Relaxed surfaces of CaHf15N8C8 (Pm)

Miller indices refer to the conventional cell with roughly a = 6.4 Å, b = 9.1 Å, c = 6.4 Å, beta = 90.0°. A slab's termination, or an adsorbate's site, needn't be the most stable one. Unless it was free, the lattice is the bulk crystal's, which may come from another functional.

A (010) slab (16 C, 2 Ca, 30 Hf and 16 N atoms), relaxed in LDA with the first 32 atoms held:
64
Lattice="6.4152 0 0 0.0006 6.4206 0 0 0 30.9321" pbc="T T F"
N 0 0 12.01
C 3.208 0.001 12.093
Hf 1.621 1.603 12.083
Hf 4.8 1.599 12.06
N 0.001 3.211 12.097
C 3.209 3.211 12.081
Hf 1.617 4.823 12.06
Hf 4.795 4.82 12.06
Hf 3.197 0.011 14.343
C 1.629 1.653 14.343
N 4.784 1.666 14.343
Hf 0.02 3.193 14.343
Hf 3.213 3.214 14.343
N 4.779 4.75 14.343
N 1.631 4.755 14.343
Ca 6.393 6.398 14.343
C 3.208 0.001 16.593
Hf 1.621 1.603 16.604
Hf 4.8 1.599 16.626
N 0.001 3.211 16.589
C 3.209 3.211 16.605
Hf 1.617 4.823 16.626
Hf 4.795 4.82 16.626
N 0 0 16.677
Hf 3.208 0 18.883
N 1.584 1.61 18.883
C 4.828 1.61 18.883
Hf 3.21 3.213 18.883
Hf 6.41 3.217 18.883
C 1.588 4.812 18.883
C 4.827 4.811 18.883
Hf 6.409 6.414 18.883
C 3.201 0.004 7.501
C 3.201 3.205 7.513
N 0.003 0.005 7.55
Hf 4.809 1.605 7.629
N 0.003 3.205 7.557
Hf 1.605 4.814 7.629
Hf 4.802 4.814 7.627
Hf 1.615 1.605 7.651
N 1.591 1.604 9.76
C 4.825 1.605 9.78
Hf 3.214 3.217 9.834
Hf 6.407 3.219 9.841
C 1.591 4.815 9.779
C 4.823 4.815 9.782
Hf 3.213 6.415 9.83
Hf 6.405 6.41 9.828
Hf 1.598 1.579 21.144
Hf 4.812 1.582 21.13
Hf 1.602 4.841 21.129
Hf 4.813 4.841 21.129
N 6.412 6.418 21.129
C 3.205 0.003 21.185
N 0.002 3.209 21.191
C 3.208 3.213 21.164
Hf 3.197 0.017 23.303
Hf 0.017 3.203 23.272
Hf 3.212 3.217 23.305
C 1.65 1.668 23.405
N 4.757 1.674 23.378
N 1.65 4.748 23.379
N 4.753 4.748 23.385
Ca 6.392 6.401 23.661

A (101) slab (24 C, 3 Ca, 45 Hf and 24 N atoms), relaxed in LDA with the first 32 atoms held:
96
Lattice="9.079 0 0 0 9.0758 0 0 0 26.4586" pbc="T T F"
N 0 4.559 12.048
Hf 2.26 0.012 12.128
Hf 6.818 0.012 12.128
Hf 0 2.252 12.118
C 2.25 2.267 12.119
Hf 4.539 2.267 12.118
C 6.829 2.267 12.119
Hf 2.283 4.521 12.109
Hf 6.796 4.521 12.109
C 4.539 4.55 12.126
Hf 0 6.832 12.12
N 2.246 6.805 12.119
Hf 4.539 6.797 12.119
N 6.833 6.805 12.119
N 4.539 9.056 12.107
C 0 9.058 12.17
N 0 2.203 14.41
Hf 2.283 2.261 14.374
C 4.539 2.273 14.403
Hf 6.796 2.261 14.374
Ca 0 4.534 14.355
N 2.333 4.534 14.387
Hf 4.539 4.533 14.378
N 6.746 4.534 14.387
Hf 2.283 6.807 14.402
C 4.539 6.795 14.374
Hf 6.796 6.807 14.402
N 0 6.865 14.364
Hf 0 9.073 14.394
C 2.262 9.072 14.389
Hf 4.539 9.071 14.391
C 6.817 9.072 14.389
N 0 0.031 7.491
C 0 4.522 7.546
C 4.539 0.019 7.554
N 2.257 2.261 7.623
N 6.822 2.261 7.623
N 4.539 4.519 7.562
C 2.26 6.817 7.587
C 6.818 6.817 7.587
Hf 0 2.277 7.7
Hf 4.539 2.263 7.685
Hf 2.271 4.539 7.675
Hf 6.808 4.539 7.675
Hf 0 6.805 7.685
Hf 4.539 6.799 7.662
Hf 2.274 9.069 7.69
Hf 6.805 9.069 7.69
N 2.328 -0.001 9.791
N 6.751 -0.001 9.791
N 0 2.324 9.789
C 4.539 2.254 9.813
C 2.256 4.538 9.828
C 6.822 4.538 9.828
N 0 6.75 9.82
C 4.539 6.819 9.831
Ca 0 9.072 9.845
Hf 2.293 2.286 9.89
Hf 6.786 2.286 9.89
Hf 0 4.544 9.863
Hf 4.539 4.542 9.884
Hf 2.293 6.786 9.868
Hf 6.786 6.786 9.868
Hf 4.539 9.067 9.882
N 0 0.017 16.649
Hf 4.539 2.245 16.623
Hf 0 2.258 16.644
Hf 2.254 4.561 16.625
Hf 6.825 4.561 16.625
Hf 0 6.817 16.645
Hf 4.539 6.813 16.625
Hf 2.257 9.047 16.639
Hf 6.822 9.047 16.639
C 4.539 0.01 16.674
N 2.256 2.268 16.694
N 6.823 2.268 16.694
C 0 4.512 16.734
N 4.539 4.514 16.68
C 2.253 6.798 16.674
C 6.826 6.798 16.674
N 0 2.333 18.848
Hf 2.283 2.269 18.797
Hf 6.796 2.269 18.797
Hf 4.539 4.539 18.814
Hf 2.275 6.798 18.823
Hf 6.804 6.798 18.823
Hf 4.539 9.064 18.825
N 2.348 0.009 18.887
N 6.731 0.009 18.887
C 4.539 2.264 18.904
Hf 0 4.533 18.864
C 2.27 4.52 18.915
C 6.809 4.52 18.915
N 0 6.718 18.889
C 4.539 6.8 18.945
Ca 0 9.069 19.135

A (10-1) slab (24 C, 3 Ca, 45 Hf and 24 N atoms), relaxed in LDA with the first 32 atoms held:
96
Lattice="9.0766 0 0 0 9.079 0 0 0 26.4442" pbc="T T F"
C 6.855 0 12.049
N 6.793 4.539 12.048
Hf 0.003 0 12.067
N 2.195 0 12.089
Ca 4.502 0 12.066
Hf 2.256 2.283 12.051
N 4.534 2.333 12.066
Hf 6.814 2.26 12.08
C 9.074 2.262 12.066
Hf 0 4.539 12.065
C 2.273 4.539 12.08
Hf 4.525 4.539 12.065
N 4.534 6.746 12.066
Hf 2.256 6.796 12.051
Hf 6.814 6.818 12.08
C 9.074 6.817 12.066
N 0.017 0 14.272
Hf 6.802 0 14.32
N 2.264 2.246 14.334
Hf 4.548 2.283 14.338
C 6.803 2.25 14.334
Hf 9.058 2.283 14.331
C 0.01 4.539 14.343
Hf 2.264 4.539 14.326
C 4.519 4.539 14.326
Hf 6.802 4.539 14.335
N 2.264 6.833 14.334
Hf 4.548 6.796 14.338
C 6.803 6.829 14.334
Hf 9.058 6.796 14.331
Hf 2.265 0 14.361
N 4.509 0 14.396
Ca 9.05 0 7.278
C 2.349 0 7.536
C 4.553 2.277 7.539
N 2.261 4.539 7.531
C 6.813 4.539 7.545
C 4.553 6.802 7.539
Hf 4.546 0 7.605
N 6.731 0 7.602
Hf 2.275 2.275 7.626
N 9.059 2.366 7.562
Hf 4.528 4.539 7.623
Hf 9.074 4.539 7.639
N 9.059 6.713 7.562
Hf 2.275 6.804 7.626
Hf 6.798 2.293 7.657
Hf 6.798 6.786 7.657
N 4.566 0 9.697
Hf 2.225 0 9.773
Hf 6.848 0 9.821
N 9.052 0 9.805
C 2.27 2.249 9.777
Hf 0.021 2.263 9.814
Hf 4.509 2.281 9.832
N 6.801 2.25 9.759
Hf 2.262 4.539 9.838
C 4.552 4.539 9.787
Hf 6.805 4.539 9.836
C 9.056 4.539 9.774
Hf 0.021 6.816 9.814
C 2.27 6.83 9.777
Hf 4.509 6.798 9.832
N 6.801 6.829 9.759
C 2.31 0 16.621
Hf 4.529 0 16.577
Ca 9.047 0 16.565
Hf 2.288 2.263 16.584
C 4.531 2.259 16.626
Hf 6.778 2.297 16.561
N 2.245 4.539 16.639
Hf 4.534 4.539 16.58
C 6.808 4.539 16.637
Hf 9.058 4.539 16.575
Hf 2.288 6.816 16.584
C 4.531 6.82 16.626
Hf 6.778 6.782 16.561
N 6.745 0 16.684
N 9.071 2.331 16.661
N 9.071 6.748 16.661
Hf 6.805 0 18.748
Hf 2.259 0 18.78
N 6.807 2.236 18.838
Hf 4.529 2.27 18.78
Hf 9.074 2.266 18.755
Hf 2.264 4.539 18.774
Hf 6.796 4.539 18.783
Hf 4.529 6.809 18.78
N 6.807 6.843 18.838
Hf 9.074 6.813 18.755
N 4.557 0 18.872
N 9.021 0 18.949
C 2.25 2.255 18.866
C 4.539 4.539 18.918
C 9.057 4.539 18.889
C 2.25 6.824 18.866
